Relaxed structures: KLiMgS2

In KLiMgS2, every K atom was replaced by Na or Rb. Each began in the structure of KLiMgS2, and the atoms and the lattice relaxed within its symmetry.

KLiMgS2 (I-4m2), relaxed in PBEsol (VASP):
{"group": "I-4m2", "cell": {"a": 4.064, "c": 13.179}, "sites": [["K", "2a", 0, 0, 0], ["Li", "2c", 0, 0.5, 0.25], ["Mg", "2d", 0, 0.5, 0.75], ["S", "4e", 0, 0, 0.3527]]}

NaLiMgS2 (I-4m2), unstable to distortion according to a learned potential, relaxed in r2SCAN (VASP):
{"group": "I-4m2", "cell": {"a": 3.989, "c": 12.771}, "sites": [["Li", "2c", 0, 0.5, 0.25], ["Mg", "2d", 0, 0.5, 0.75], ["Na", "2a", 0, 0, 0], ["S", "4e", 0, 0, 0.358]]}

RbLiMgS2 (I-4m2), relaxed in PBEsol (VASP):
{"group": "I-4m2", "cell": {"a": 4.107, "c": 13.483}, "sites": [["Li", "2c", 0, 0.5, 0.25], ["Mg", "2d", 0, 0.5, 0.75], ["Rb", "2a", 0, 0, 0], ["S", "4e", 0, 0, 0.3488]]}

RbLiMgS2 (I-4m2), held on the lattice of KLiMgS2, relaxed in PBEsol (VASP):
{"group": "I-4m2", "cell": {"a": 4.064, "c": 13.18}, "sites": [["Li", "2c", 0, 0.5, 0.25], ["Mg", "2d", 0, 0.5, 0.75], ["Rb", "2a", 0, 0, 0], ["S", "4e", 0, 0, 0.3512]]}

RbLiMgS2 (I-4m2), held on the lattice of KLiMgS2, relaxed in r2SCAN (VASP):
{"group": "I-4m2", "cell": {"a": 4.082, "c": 13.291}, "sites": [["Li", "2c", 0, 0.5, 0.25], ["Mg", "2d", 0, 0.5, 0.75], ["Rb", "2a", 0, 0, 0], ["S", "4e", 0, 0, 0.3492]]}
